Relaxed structures from a DFT study of SiH3Cl adsorbed on bare C54-TiSi2(001)

They can include metastable forms and reference structures, such as a clean host or a free molecule. Learned potentials proposed many of the starting structures, and made any amorphous part.

A slab (1 Cl, 3 H, 65 Si and 32 Ti atoms), relaxed in r2SCAN+rVV10 with the first 48 atoms held:
101
Lattice="12.5473 0 0 -1.763 12.492 0 0 0 23" pbc="T T F"
Si 4.962 0.254 5
Ti 2.242 0.781 5
Si 12.07 1.307 5
Si 9.447 1.816 5
Ti 6.727 2.342 5
Si 4.008 2.869 5
Si 1.384 3.377 5
Ti 11.212 3.904 5
Si 8.493 4.43 5
Si 5.869 4.939 5
Ti 3.15 5.465 5
Si 0.43 5.992 5
Si 10.354 6.5 5
Ti 7.635 7.027 5
Si 4.915 7.553 5
Si 2.292 8.062 5
Ti -0.428 8.588 5
Si 9.4 9.115 5
Si 6.776 9.623 5
Ti 4.057 10.15 5
Si 1.337 10.676 5
Si -1.286 11.184 5
Ti 8.542 11.711 5
Si 5.822 12.238 5
Ti 0 0 7.127
Si 9.828 0.527 7.127
Si 7.204 1.035 7.127
Ti 4.485 1.562 7.127
Si 1.765 2.088 7.127
Si 11.689 2.596 7.127
Ti 8.97 3.123 7.127
Si 6.25 3.65 7.127
Si 3.627 4.158 7.127
Ti 0.907 4.684 7.127
Si 10.735 5.211 7.127
Si 8.112 5.719 7.127
Ti 5.392 6.246 7.127
Si 2.673 6.773 7.127
Si 0.049 7.281 7.127
Ti 9.877 7.808 7.127
Si 7.157 8.334 7.127
Si 4.534 8.842 7.127
Ti 1.815 9.369 7.127
Si -0.905 9.896 7.127
Si 9.019 10.404 7.127
Ti 6.299 10.931 7.127
Si 3.58 11.457 7.127
Si 0.956 11.965 7.127
Ti 6.268 0.007 9.245
Ti 2.704 3.112 9.24
Ti 8.089 9.377 9.235
Si 3.548 0.572 9.295
Si 0.935 1.052 9.256
Ti 10.765 1.555 9.298
Si 8.061 2.056 9.256
Si 5.445 2.57 9.322
Si -0.045 3.655 9.26
Si 9.887 4.17 9.318
Ti 7.187 4.683 9.294
Si 4.493 5.178 9.292
Si 1.86 5.656 9.288
Ti -0.873 6.236 9.32
Si 8.922 6.802 9.331
Si 6.285 7.318 9.252
Ti 3.591 7.806 9.34
Si 0.896 8.305 9.267
Si 10.81 8.824 9.27
Si 5.352 9.949 9.288
Si 2.721 10.443 9.261
Ti 0.03 10.926 9.34
Si 9.867 11.44 9.256
Si 7.241 11.928 9.283
Si 11.271 0.116 11.364
Ti 8.599 0.746 11.402
Ti 0.411 2.34 11.402
Si 10.246 2.939 11.416
Si 7.716 3.225 11.37
Si -0.281 4.838 11.377
Si 6.704 6.174 11.359
Si 4.176 6.359 11.396
Ti 1.443 6.976 11.379
Si 10.977 7.605 11.396
Ti 5.781 8.634 11.394
Si 3.079 9.323 11.383
Si 0.533 9.408 11.399
Ti 10.362 10.139 11.386
Si 7.638 10.603 11.419
Si 4.955 11.299 11.444
Ti 2.221 11.768 11.401
Si -0.498 12.398 11.37
Si 5.9 1.212 11.467
Si 3.149 1.921 11.453
Ti 5.027 3.883 11.51
Si 2.315 4.309 11.457
Si 8.417 8.232 11.489
Ti 9.162 5.404 11.559
H 5.914 4.27 13.188
H 9.108 5.347 13.4
Si 7.48 4.799 13.452
H 7.761 3.697 14.414
Cl 6.845 6.373 14.73

A slab (1 Cl, 3 H, 65 Si and 32 Ti atoms), relaxed in r2SCAN+rVV10 with the first 48 atoms held:
101
Lattice="12.5473 0 0 -1.763 12.492 0 0 0 23" pbc="T T F"
Si 4.962 0.254 5
Ti 2.242 0.781 5
Si 12.07 1.307 5
Si 9.447 1.816 5
Ti 6.727 2.342 5
Si 4.008 2.869 5
Si 1.384 3.377 5
Ti 11.212 3.904 5
Si 8.493 4.43 5
Si 5.869 4.939 5
Ti 3.15 5.465 5
Si 0.43 5.992 5
Si 10.354 6.5 5
Ti 7.635 7.027 5
Si 4.915 7.553 5
Si 2.292 8.062 5
Ti -0.428 8.588 5
Si 9.4 9.115 5
Si 6.776 9.623 5
Ti 4.057 10.15 5
Si 1.337 10.676 5
Si -1.286 11.184 5
Ti 8.542 11.711 5
Si 5.822 12.238 5
Ti 0 0 7.127
Si 9.828 0.527 7.127
Si 7.204 1.035 7.127
Ti 4.485 1.562 7.127
Si 1.765 2.088 7.127
Si 11.689 2.596 7.127
Ti 8.97 3.123 7.127
Si 6.25 3.65 7.127
Si 3.627 4.158 7.127
Ti 0.907 4.684 7.127
Si 10.735 5.211 7.127
Si 8.112 5.719 7.127
Ti 5.392 6.246 7.127
Si 2.673 6.773 7.127
Si 0.049 7.281 7.127
Ti 9.877 7.808 7.127
Si 7.157 8.334 7.127
Si 4.534 8.842 7.127
Ti 1.815 9.369 7.127
Si -0.905 9.896 7.127
Si 9.019 10.404 7.127
Ti 6.299 10.931 7.127
Si 3.58 11.457 7.127
Si 0.956 11.965 7.127
Si 9.859 4.212 9.242
Ti 11.66 6.25 9.239
Ti 8.088 9.368 9.237
Si 9.87 11.406 9.237
Si 3.542 0.582 9.338
Si 0.912 1.04 9.261
Ti 10.77 1.562 9.341
Si 8.075 2.063 9.287
Si 5.413 2.564 9.34
Ti 2.699 3.13 9.282
Si -0.04 3.706 9.273
Ti 7.184 4.694 9.304
Si 4.475 5.187 9.27
Si 1.852 5.677 9.275
Si 8.927 6.816 9.284
Si 6.308 7.309 9.256
Ti 3.598 7.811 9.345
Si 0.895 8.305 9.251
Si 10.818 8.797 9.286
Si 5.362 9.937 9.271
Si 2.719 10.433 9.263
Ti 0.017 10.926 9.329
Si 7.229 11.935 9.33
Ti 4.494 12.485 9.271
Si 11.32 0.017 11.328
Si 10.201 3.113 11.34
Si 6.089 1.257 11.435
Ti 0.26 2.345 11.362
Si 7.697 3.26 11.382
Si 2.067 4.383 11.421
Si -0.47 5.044 11.443
Ti 9.348 5.517 11.4
Si 6.678 6.174 11.369
Si 4.153 6.334 11.384
Ti 1.418 6.99 11.379
Si 11.238 7.442 11.448
Si 8.513 8.148 11.43
Ti 5.801 8.63 11.385
Si 3.059 9.307 11.384
Si 0.525 9.42 11.373
Ti 10.384 10.09 11.394
Si 7.69 10.562 11.446
Si 5.116 11.189 11.381
Si -0.484 12.414 11.404
Si 2.796 1.963 11.543
Ti 4.987 3.892 11.473
Ti 2.211 11.739 11.456
Ti 8.659 0.781 11.603
Si 4.481 1.563 13.097
H 4.992 3.209 13.192
H 2.22 12.411 13.182
Cl 8.932 0.838 13.858
H 4.523 1.552 14.577

A slab (1 Cl, 3 H, 65 Si and 32 Ti atoms), relaxed in r2SCAN+rVV10 with the first 48 atoms held:
101
Lattice="12.5473 0 0 -1.763 12.492 0 0 0 23" pbc="T T F"
Si 4.962 0.254 5
Ti 2.242 0.781 5
Si 12.07 1.307 5
Si 9.447 1.816 5
Ti 6.727 2.342 5
Si 4.008 2.869 5
Si 1.384 3.377 5
Ti 11.212 3.904 5
Si 8.493 4.43 5
Si 5.869 4.939 5
Ti 3.15 5.465 5
Si 0.43 5.992 5
Si 10.354 6.5 5
Ti 7.635 7.027 5
Si 4.915 7.553 5
Si 2.292 8.062 5
Ti -0.428 8.588 5
Si 9.4 9.115 5
Si 6.776 9.623 5
Ti 4.057 10.15 5
Si 1.337 10.676 5
Si -1.286 11.184 5
Ti 8.542 11.711 5
Si 5.822 12.238 5
Ti 0 0 7.127
Si 9.828 0.527 7.127
Si 7.204 1.035 7.127
Ti 4.485 1.562 7.127
Si 1.765 2.088 7.127
Si 11.689 2.596 7.127
Ti 8.97 3.123 7.127
Si 6.25 3.65 7.127
Si 3.627 4.158 7.127
Ti 0.907 4.684 7.127
Si 10.735 5.211 7.127
Si 8.112 5.719 7.127
Ti 5.392 6.246 7.127
Si 2.673 6.773 7.127
Si 0.049 7.281 7.127
Ti 9.877 7.808 7.127
Si 7.157 8.334 7.127
Si 4.534 8.842 7.127
Ti 1.815 9.369 7.127
Si -0.905 9.896 7.127
Si 9.019 10.404 7.127
Ti 6.299 10.931 7.127
Si 3.58 11.457 7.127
Si 0.956 11.965 7.127
Ti 11.657 6.258 9.24
Ti 8.094 9.362 9.245
Ti 4.51 12.483 9.235
Si 3.551 0.545 9.27
Si 0.919 1.065 9.267
Ti 10.77 1.563 9.339
Si 8.076 2.051 9.252
Si 5.439 2.568 9.331
Ti 2.687 3.133 9.32
Si -0.046 3.713 9.289
Si 9.869 4.191 9.292
Ti 7.175 4.687 9.294
Si 4.474 5.199 9.317
Si 1.859 5.713 9.26
Si 8.916 6.799 9.322
Si 6.301 7.313 9.256
Ti 3.596 7.815 9.299
Si 0.88 8.318 9.256
Si 10.813 8.797 9.295
Si 5.358 9.933 9.283
Si 2.732 10.422 9.256
Ti 0.02 10.935 9.34
Si 9.877 11.419 9.261
Si 7.246 11.912 9.288
Si 11.279 0.046 11.384
Ti 8.58 0.736 11.395
Si 3.386 1.765 11.395
Ti 0.369 2.393 11.38
Si 10.185 3.009 11.396
Si 7.658 3.196 11.357
Si 2.091 4.53 11.378
Si 6.645 6.144 11.371
Si 4.116 6.428 11.415
Ti 1.403 7.028 11.402
Ti 5.763 8.623 11.402
Si 3.09 9.254 11.364
Si 0.549 9.462 11.371
Ti 10.377 10.094 11.4
Si 7.644 10.561 11.444
Si 4.96 11.259 11.42
Ti 2.236 11.723 11.386
Si -0.484 12.454 11.399
Si 5.944 1.137 11.489
Si -0.503 5.061 11.456
Ti 9.334 5.485 11.51
Si 11.212 7.449 11.453
Si 8.461 8.157 11.467
Ti 5.198 3.965 11.559
H 8.447 5.093 13.187
H 5.254 4.014 13.4
Si 6.881 4.564 13.453
H 6.6 5.667 14.415
Cl 7.515 2.995 14.738

A slab (1 Cl, 3 H, 65 Si and 32 Ti atoms), relaxed in r2SCAN+rVV10 with the first 48 atoms held:
101
Lattice="12.5473 0 0 -1.763 12.492 0 0 0 23" pbc="T T F"
Si 4.962 0.254 5
Ti 2.242 0.781 5
Si 12.07 1.307 5
Si 9.447 1.816 5
Ti 6.727 2.342 5
Si 4.008 2.869 5
Si 1.384 3.377 5
Ti 11.212 3.904 5
Si 8.493 4.43 5
Si 5.869 4.939 5
Ti 3.15 5.465 5
Si 0.43 5.992 5
Si 10.354 6.5 5
Ti 7.635 7.027 5
Si 4.915 7.553 5
Si 2.292 8.062 5
Ti -0.428 8.588 5
Si 9.4 9.115 5
Si 6.776 9.623 5
Ti 4.057 10.15 5
Si 1.337 10.676 5
Si -1.286 11.184 5
Ti 8.542 11.711 5
Si 5.822 12.238 5
Ti 0 0 7.127
Si 9.828 0.527 7.127
Si 7.204 1.035 7.127
Ti 4.485 1.562 7.127
Si 1.765 2.088 7.127
Si 11.689 2.596 7.127
Ti 8.97 3.123 7.127
Si 6.25 3.65 7.127
Si 3.627 4.158 7.127
Ti 0.907 4.684 7.127
Si 10.735 5.211 7.127
Si 8.112 5.719 7.127
Ti 5.392 6.246 7.127
Si 2.673 6.773 7.127
Si 0.049 7.281 7.127
Ti 9.877 7.808 7.127
Si 7.157 8.334 7.127
Si 4.534 8.842 7.127
Ti 1.815 9.369 7.127
Si -0.905 9.896 7.127
Si 9.019 10.404 7.127
Ti 6.299 10.931 7.127
Si 3.58 11.457 7.127
Si 0.956 11.965 7.127
Ti 2.681 3.129 9.242
Si 9.876 4.191 9.246
Ti -0.868 6.242 9.241
Ti 6.263 0.002 9.277
Si 3.545 0.586 9.283
Si 0.901 1.073 9.257
Ti 10.762 1.557 9.349
Si 8.054 2.052 9.287
Si 5.427 2.577 9.269
Si -0.039 3.697 9.288
Ti 7.183 4.677 9.299
Si 4.472 5.176 9.251
Si 1.855 5.673 9.289
Si 8.95 6.794 9.261
Si 6.307 7.29 9.273
Ti 3.601 7.803 9.34
Si 0.913 8.295 9.257
Si 10.812 8.785 9.289
Ti 8.083 9.376 9.306
Si 5.356 9.918 9.288
Si 2.726 10.421 9.261
Si 9.863 11.433 9.262
Si 7.224 11.962 9.324
Ti 0.024 10.932 9.355
Si 10.273 3.095 11.346
Si 11.319 0.053 11.376
Si 5.705 1.33 11.372
Ti 0.402 2.402 11.388
Si 7.706 3.26 11.366
Ti 5 3.876 11.405
Ti 9.365 5.488 11.396
Si 6.672 6.104 11.386
Si 4.145 6.303 11.365
Ti 1.441 6.977 11.391
Si 8.634 8.022 11.351
Ti 5.79 8.577 11.417
Si 3.087 9.332 11.397
Si 0.571 9.399 11.388
Ti 10.458 10.122 11.381
Si 5.089 11.169 11.383
Ti 2.183 11.752 11.368
Si -0.467 12.474 11.395
Si 3.115 1.94 11.458
Si 2.299 4.314 11.463
Si -0.452 5.06 11.457
Si 11.268 7.432 11.464
Ti 8.557 0.775 11.591
Si 7.751 10.551 11.585
H 5.921 8.585 13.373
Si 7.134 9.553 13.633
Cl 8.801 0.875 13.845
H 8.058 8.671 14.398
H 6.523 10.532 14.564

A slab (1 Cl, 3 H, 65 Si and 32 Ti atoms), relaxed in rev-vdW-DF2 with the first 48 atoms held:
101
Lattice="12.6175 0 0 -1.7729 12.5619 0 0 0 23.1288" pbc="T T F"
Si 4.99 0.255 5.028
Ti 2.255 0.785 5.028
Si 12.138 1.314 5.028
Si 9.5 1.826 5.028
Ti 6.765 2.355 5.028
Si 4.03 2.885 5.028
Si 1.392 3.396 5.028
Ti 11.275 3.926 5.028
Si 8.541 4.455 5.028
Si 5.902 4.967 5.028
Ti 3.168 5.496 5.028
Si 0.432 6.026 5.028
Si 10.412 6.536 5.028
Ti 7.678 7.066 5.028
Si 4.942 7.595 5.028
Si 2.305 8.107 5.028
Ti -0.43 8.636 5.028
Si 9.453 9.166 5.028
Si 6.814 9.677 5.028
Ti 4.08 10.207 5.028
Si 1.344 10.736 5.028
Si -1.293 11.247 5.028
Ti 8.59 11.777 5.028
Si 5.855 12.306 5.028
Ti 0 0 7.167
Si 9.883 0.53 7.167
Si 7.244 1.041 7.167
Ti 4.51 1.571 7.167
Si 1.775 2.1 7.167
Si 11.755 2.611 7.167
Ti 9.02 3.141 7.167
Si 6.285 3.67 7.167
Si 3.647 4.181 7.167
Ti 0.912 4.71 7.167
Si 10.795 5.24 7.167
Si 8.157 5.751 7.167
Ti 5.422 6.281 7.167
Si 2.688 6.811 7.167
Si 0.049 7.322 7.167
Ti 9.932 7.852 7.167
Si 7.197 8.381 7.167
Si 4.559 8.892 7.167
Ti 1.825 9.421 7.167
Si -0.91 9.951 7.167
Si 9.069 10.462 7.167
Ti 6.334 10.992 7.167
Si 3.6 11.521 7.167
Si 0.961 12.032 7.167
Si 3.576 0.551 9.321
Si 0.919 1.068 9.319
Si 8.127 2.064 9.3
Si -0.04 3.728 9.335
Si 9.923 4.205 9.345
Ti 7.218 4.713 9.338
Si 1.861 5.743 9.312
Ti 11.726 6.292 9.293
Si 6.33 7.349 9.306
Ti 3.616 7.858 9.349
Si 0.891 8.371 9.309
Si 10.865 8.85 9.344
Ti 8.137 9.416 9.3
Si 5.395 9.989 9.331
Si 2.739 10.477 9.309
Si 9.936 11.491 9.314
Si 7.279 11.983 9.338
Ti 4.531 12.555 9.287
Ti 10.829 1.572 9.384
Si 5.459 2.585 9.381
Ti 2.701 3.151 9.367
Si 4.503 5.23 9.369
Si 8.979 6.834 9.37
Ti 0.019 10.998 9.387
Ti 8.619 0.749 11.448
Ti 0.38 2.402 11.434
Si 7.694 3.227 11.409
Si 2.125 4.553 11.45
Si 6.69 6.165 11.427
Ti 1.403 7.069 11.448
Ti 5.8 8.665 11.449
Si 3.106 9.296 11.433
Si 0.542 9.53 11.442
Ti 2.253 11.79 11.437
Si 11.339 0.068 11.451
Si 3.395 1.788 11.468
Si 10.245 3.007 11.467
Si -0.495 5.062 11.512
Si 4.131 6.467 11.485
Si 11.26 7.502 11.511
Si 8.523 8.183 11.526
Ti 10.426 10.159 11.452
Si 7.668 10.641 11.506
Si 4.993 11.312 11.483
Si -0.478 12.511 11.465
Si 5.971 1.155 11.554
Ti 5.213 3.988 11.609
Ti 9.399 5.509 11.553
H 8.472 5.095 13.221
H 5.245 4.034 13.463
Si 6.886 4.577 13.521
H 6.621 5.686 14.494
Cl 7.535 2.988 14.795

A slab (1 Cl, 3 H, 65 Si and 32 Ti atoms), relaxed in vdW-DF2 with the first 48 atoms held:
101
Lattice="12.8861 0 0 -1.8106 12.8293 0 0 0 23.621" pbc="T T F"
Si 5.096 0.261 5.135
Ti 2.303 0.802 5.135
Si 12.396 1.342 5.135
Si 9.702 1.865 5.135
Ti 6.909 2.405 5.135
Si 4.116 2.946 5.135
Si 1.421 3.468 5.135
Ti 11.515 4.009 5.135
Si 8.722 4.55 5.135
Si 6.028 5.072 5.135
Ti 3.235 5.613 5.135
Si 0.442 6.154 5.135
Si 10.634 6.676 5.135
Ti 7.841 7.217 5.135
Si 5.048 7.757 5.135
Si 2.354 8.28 5.135
Ti -0.44 8.82 5.135
Si 9.654 9.361 5.135
Si 6.959 9.883 5.135
Ti 4.166 10.424 5.135
Si 1.373 10.964 5.135
Si -1.321 11.486 5.135
Ti 8.773 12.027 5.135
Si 5.979 12.568 5.135
Ti 0 0 7.319
Si 10.093 0.541 7.319
Si 7.399 1.063 7.319
Ti 4.606 1.604 7.319
Si 1.813 2.144 7.319
Si 12.005 2.666 7.319
Ti 9.212 3.207 7.319
Si 6.419 3.749 7.319
Si 3.725 4.27 7.319
Ti 0.931 4.811 7.319
Si 11.025 5.352 7.319
Si 8.331 5.873 7.319
Ti 5.538 6.415 7.319
Si 2.745 6.956 7.319
Si 0.05 7.478 7.319
Ti 10.144 8.019 7.319
Si 7.35 8.559 7.319
Si 4.656 9.081 7.319
Ti 1.864 9.622 7.319
Si -0.929 10.163 7.319
Si 9.262 10.685 7.319
Ti 6.469 11.226 7.319
Si 3.677 11.766 7.319
Si 0.982 12.288 7.319
Si 6.466 7.491 9.417
Si 3.634 0.576 9.497
Si 0.857 1.047 9.487
Ti 11.05 1.589 9.517
Si 8.259 2.078 9.508
Ti 2.69 3.199 9.542
Si -0.071 3.832 9.466
Ti 7.428 4.818 9.507
Si 1.964 5.862 9.518
Ti 3.719 7.987 9.528
Si 0.871 8.651 9.516
Si 11.107 9.072 9.52
Ti 8.31 9.597 9.453
Si 5.56 10.22 9.451
Si 2.793 10.687 9.487
Ti 0.001 11.273 9.539
Si 10.061 11.781 9.512
Si 7.459 12.215 9.508
Ti 6.372 0.07 9.619
Si 5.613 2.765 9.551
Si 10.192 4.25 9.605
Si 4.586 5.236 9.617
Ti -0.87 6.438 9.644
Si 9.243 7.018 9.677
Ti 5.874 8.808 11.509
Ti 9.042 0.702 11.606
Si 2.72 1.359 11.647
Ti 0.249 2.418 11.568
Si 1.099 4.827 11.647
Si 6.986 6.513 11.575
Ti 1.522 7.344 11.615
Si 3.251 9.497 11.614
Ti 10.392 10.341 11.637
Ti 2.508 12.104 11.615
Si -1.678 12.731 11.617
Si 8.12 3.145 11.703
Si 4.236 6.419 11.724
Si 0.81 10 11.71
Si 5.121 11.243 11.688
Si 5.122 1.83 11.808
Si 10.53 2.981 11.763
Ti 9.44 5.467 11.789
Si 8.556 8.415 11.859
Si 7.728 10.734 11.857
Ti 5.855 4.325 11.997
Si -0.957 8.328 11.988
Si 12.016 6.042 12.426
Si 6.704 0.412 12.829
H 9.056 5.423 13.68
H 5.947 4.437 13.848
Si 7.526 5.009 13.993
H 7.199 6.2 14.812
Cl 8.071 3.476 15.379

A slab (1 Cl, 3 H, 65 Si and 32 Ti atoms), relaxed in optB88-vdW with the first 48 atoms held:
101
Lattice="12.6778 0 0 -1.7814 12.6219 0 0 0 23.2392" pbc="T T F"
Si 5.014 0.257 5.052
Ti 2.265 0.789 5.052
Si 12.195 1.321 5.052
Si 9.545 1.835 5.052
Ti 6.797 2.366 5.052
Si 4.05 2.899 5.052
Si 1.398 3.412 5.052
Ti 11.329 3.945 5.052
Si 8.581 4.476 5.052
Si 5.93 4.99 5.052
Ti 3.183 5.522 5.052
Si 0.434 6.054 5.052
Si 10.462 6.568 5.052
Ti 7.714 7.1 5.052
Si 4.966 7.632 5.052
Si 2.316 8.146 5.052
Ti -0.433 8.677 5.052
Si 9.498 9.21 5.052
Si 6.847 9.723 5.052
Ti 4.099 10.256 5.052
Si 1.351 10.787 5.052
Si -1.299 11.3 5.052
Ti 8.631 11.833 5.052
Si 5.883 12.365 5.052
Ti 0 0 7.201
Si 9.93 0.532 7.201
Si 7.279 1.046 7.201
Ti 4.532 1.578 7.201
Si 1.783 2.11 7.201
Si 11.811 2.623 7.201
Ti 9.063 3.156 7.201
Si 6.315 3.688 7.201
Si 3.665 4.201 7.201
Ti 0.916 4.733 7.201
Si 10.847 5.265 7.201
Si 8.196 5.779 7.201
Ti 5.448 6.311 7.201
Si 2.701 6.843 7.201
Si 0.049 7.357 7.201
Ti 9.98 7.889 7.201
Si 7.231 8.421 7.201
Si 4.581 8.934 7.201
Ti 1.834 9.466 7.201
Si -0.914 9.999 7.201
Si 9.113 10.512 7.201
Ti 6.364 11.045 7.201
Si 3.617 11.576 7.201
Si 0.966 12.089 7.201
Ti 11.779 6.325 9.313
Si 6.362 7.38 9.32
Si 0.9 8.409 9.346
Ti 8.183 9.454 9.327
Si 5.436 10.034 9.336
Si 3.561 0.533 9.355
Si 0.936 1.081 9.395
Ti 10.883 1.574 9.445
Si 8.141 2.073 9.366
Si 5.535 2.68 9.356
Ti 2.718 3.147 9.406
Si -0.038 3.757 9.372
Si 9.965 4.233 9.378
Ti 7.265 4.742 9.368
Si 4.522 5.233 9.395
Si 1.882 5.726 9.359
Si 9.03 6.872 9.415
Ti 3.635 7.887 9.393
Si 10.918 8.887 9.379
Si 2.757 10.506 9.356
Ti 0.024 11.052 9.441
Si 9.98 11.528 9.353
Si 7.31 12.031 9.38
Ti 6.3 0.037 9.45
Si 4.305 1.775 11.348
Si 6.832 6.245 11.425
Ti 5.844 8.678 11.444
Si 11.557 0.029 11.503
Si 1.456 0.07 11.548
Ti 8.741 0.755 11.484
Ti 0.246 2.412 11.488
Si 10.27 3.063 11.512
Si 7.777 3.222 11.494
Si 2.062 4.51 11.504
Si 4.164 6.466 11.488
Ti 1.435 7.08 11.459
Si 3.075 9.313 11.493
Si 0.5 9.528 11.486
Ti 10.462 10.169 11.485
Si 5.056 11.128 11.533
Ti 2.295 11.81 11.489
Si -0.477 5.129 11.552
Ti 9.489 5.558 11.59
Si 11.375 7.505 11.572
Si 8.534 8.247 11.585
Si 7.735 10.679 11.554
Ti 5.359 4.149 11.69
Si 6.282 0.677 12.196
H 8.598 5.218 13.295
H 5.369 4.271 13.535
Si 7.019 4.772 13.605
H 6.764 5.942 14.499
Cl 7.593 3.24 14.966

A slab (1 Cl, 3 H, 65 Si and 32 Ti atoms), relaxed in RPBE with the first 48 atoms held:
101
Lattice="12.7079 0 0 -1.7856 12.6519 0 0 0 23.2944" pbc="T T F"
Si 5.026 0.257 5.064
Ti 2.271 0.791 5.064
Si 12.225 1.324 5.064
Si 9.568 1.839 5.064
Ti 6.813 2.372 5.064
Si 4.059 2.906 5.064
Si 1.402 3.42 5.064
Ti 11.355 3.954 5.064
Si 8.602 4.487 5.064
Si 5.944 5.002 5.064
Ti 3.19 5.535 5.064
Si 0.435 6.069 5.064
Si 10.486 6.583 5.064
Ti 7.733 7.117 5.064
Si 4.978 7.65 5.064
Si 2.321 8.165 5.064
Ti -0.433 8.698 5.064
Si 9.52 9.232 5.064
Si 6.863 9.746 5.064
Ti 4.109 10.28 5.064
Si 1.354 10.813 5.064
Si -1.302 11.327 5.064
Ti 8.651 11.861 5.064
Si 5.896 12.395 5.064
Ti 0 0 7.218
Si 9.954 0.534 7.218
Si 7.296 1.048 7.218
Ti 4.542 1.582 7.218
Si 1.788 2.115 7.218
Si 11.839 2.629 7.218
Ti 9.085 3.163 7.218
Si 6.33 3.697 7.218
Si 3.673 4.211 7.218
Ti 0.919 4.744 7.218
Si 10.872 5.278 7.218
Si 8.216 5.792 7.218
Ti 5.461 6.326 7.218
Si 2.707 6.86 7.218
Si 0.05 7.374 7.218
Ti 10.003 7.908 7.218
Si 7.249 8.441 7.218
Si 4.592 8.955 7.218
Ti 1.838 9.489 7.218
Si -0.917 10.023 7.218
Si 9.134 10.537 7.218
Ti 6.38 11.071 7.218
Si 3.626 11.604 7.218
Si 0.968 12.118 7.218
Ti 4.566 12.644 9.348
Si 3.599 0.551 9.388
Si 0.927 1.075 9.384
Ti 10.905 1.583 9.449
Si 8.175 2.088 9.374
Ti 2.721 3.174 9.44
Si -0.044 3.756 9.404
Si 9.998 4.239 9.411
Ti 7.271 4.745 9.412
Si 4.535 5.266 9.442
Si 1.879 5.787 9.376
Ti 11.81 6.338 9.355
Si 9.037 6.884 9.44
Si 6.381 7.399 9.375
Ti 3.643 7.914 9.408
Si 0.894 8.431 9.374
Si 10.948 8.915 9.414
Ti 8.195 9.484 9.363
Si 5.428 10.059 9.402
Si 2.764 10.55 9.375
Si 10.003 11.572 9.38
Si 7.337 12.07 9.406
Si 5.506 2.603 9.455
Ti 0.019 11.077 9.451
Si 11.426 0.065 11.522
Ti 8.678 0.754 11.531
Si 3.42 1.778 11.543
Ti 0.392 2.423 11.516
Si 10.326 3.037 11.536
Si 7.755 3.26 11.514
Si 2.133 4.606 11.521
Si 6.74 6.208 11.512
Ti 1.408 7.121 11.532
Ti 5.848 8.725 11.538
Si 3.132 9.359 11.506
Si 0.547 9.593 11.514
Ti 10.498 10.233 11.54
Ti 2.28 11.871 11.522
Si -0.474 12.609 11.537
Si 6.013 1.176 11.613
Si -0.492 5.093 11.582
Ti 9.475 5.554 11.647
Si 4.161 6.521 11.556
Si 11.338 7.563 11.582
Si 8.593 8.24 11.596
Si 7.717 10.722 11.578
Si 5.038 11.391 11.556
Ti 5.258 4.02 11.715
H 8.526 5.146 13.332
H 5.291 4.122 13.577
Si 6.938 4.651 13.637
H 6.666 5.798 14.568
Cl 7.541 3.123 15.026

The free adsorbate (1 Cl, 3 H and 1 Si atoms), relaxed in optB88-vdW:
5
pbc="F F F"
Si 0.039 0.111 0.06
H 0.015 1.219 -0.921
H -0.893 0.387 1.177
H 1.412 -0.096 0.574
Cl -0.573 -1.621 -0.89

A slab (1 Cl, 3 H, 65 Si and 32 Ti atoms), relaxed in rev-vdW-DF2 with the first 48 atoms held:
101
Lattice="12.6175 0 0 -1.7729 12.5619 0 0 0 23.1288" pbc="T T F"
Si 4.99 0.255 5.028
Ti 2.255 0.785 5.028
Si 12.138 1.314 5.028
Si 9.5 1.826 5.028
Ti 6.765 2.355 5.028
Si 4.03 2.885 5.028
Si 1.392 3.396 5.028
Ti 11.275 3.926 5.028
Si 8.541 4.455 5.028
Si 5.902 4.967 5.028
Ti 3.168 5.496 5.028
Si 0.432 6.026 5.028
Si 10.412 6.536 5.028
Ti 7.678 7.066 5.028
Si 4.942 7.595 5.028
Si 2.305 8.107 5.028
Ti -0.43 8.636 5.028
Si 9.453 9.166 5.028
Si 6.814 9.677 5.028
Ti 4.08 10.207 5.028
Si 1.344 10.736 5.028
Si -1.293 11.247 5.028
Ti 8.59 11.777 5.028
Si 5.855 12.306 5.028
Ti 0 0 7.167
Si 9.883 0.53 7.167
Si 7.244 1.041 7.167
Ti 4.51 1.571 7.167
Si 1.775 2.1 7.167
Si 11.755 2.611 7.167
Ti 9.02 3.141 7.167
Si 6.285 3.67 7.167
Si 3.647 4.181 7.167
Ti 0.912 4.71 7.167
Si 10.795 5.24 7.167
Si 8.157 5.751 7.167
Ti 5.422 6.281 7.167
Si 2.688 6.811 7.167
Si 0.049 7.322 7.167
Ti 9.932 7.852 7.167
Si 7.197 8.381 7.167
Si 4.559 8.892 7.167
Ti 1.825 9.421 7.167
Si -0.91 9.951 7.167
Si 9.069 10.462 7.167
Ti 6.334 10.992 7.167
Si 3.6 11.521 7.167
Si 0.961 12.032 7.167
Si 0.913 1.037 9.312
Si 8.128 2.082 9.338
Ti 2.716 3.149 9.333
Si -0.031 3.719 9.317
Si 9.914 4.225 9.297
Ti 7.226 4.719 9.346
Si 4.505 5.22 9.322
Si 1.857 5.709 9.325
Ti 11.729 6.284 9.295
Si 8.987 6.85 9.333
Si 6.34 7.339 9.309
Si 0.907 8.358 9.304
Si 10.873 8.849 9.335
Ti 8.134 9.419 9.291
Si 5.403 9.986 9.32
Si 2.731 10.487 9.314
Si 9.928 11.477 9.292
Ti 4.522 12.553 9.323
Si 3.576 0.584 9.392
Ti 10.832 1.568 9.389
Si 5.432 2.581 9.391
Ti 3.619 7.853 9.388
Ti 0.018 10.986 9.37
Si 7.266 12.007 9.374
Si 11.4 0.038 11.402
Ti 0.277 2.357 11.412
Si 10.257 3.106 11.41
Si 6.721 6.183 11.435
Si 4.17 6.386 11.449
Ti 1.423 7.037 11.43
Ti 5.846 8.669 11.436
Si 3.081 9.341 11.448
Si 0.522 9.495 11.439
Ti 10.439 10.154 11.446
Si 5.118 11.228 11.447
Si 6.113 1.268 11.487
Si 7.724 3.294 11.451
Ti 5.012 3.918 11.529
Si 2.108 4.424 11.498
Si -0.454 5.043 11.496
Ti 9.41 5.537 11.451
Si 11.284 7.499 11.51
Si 8.579 8.181 11.491
Si 7.724 10.647 11.499
Ti 2.239 11.798 11.512
Si -0.455 12.468 11.472
Ti 8.696 0.786 11.641
Si 2.825 1.988 11.604
Si 4.512 1.577 13.165
H 2.227 12.484 13.242
H 5.033 3.236 13.257
Cl 8.946 0.835 13.901
H 4.564 1.564 14.653
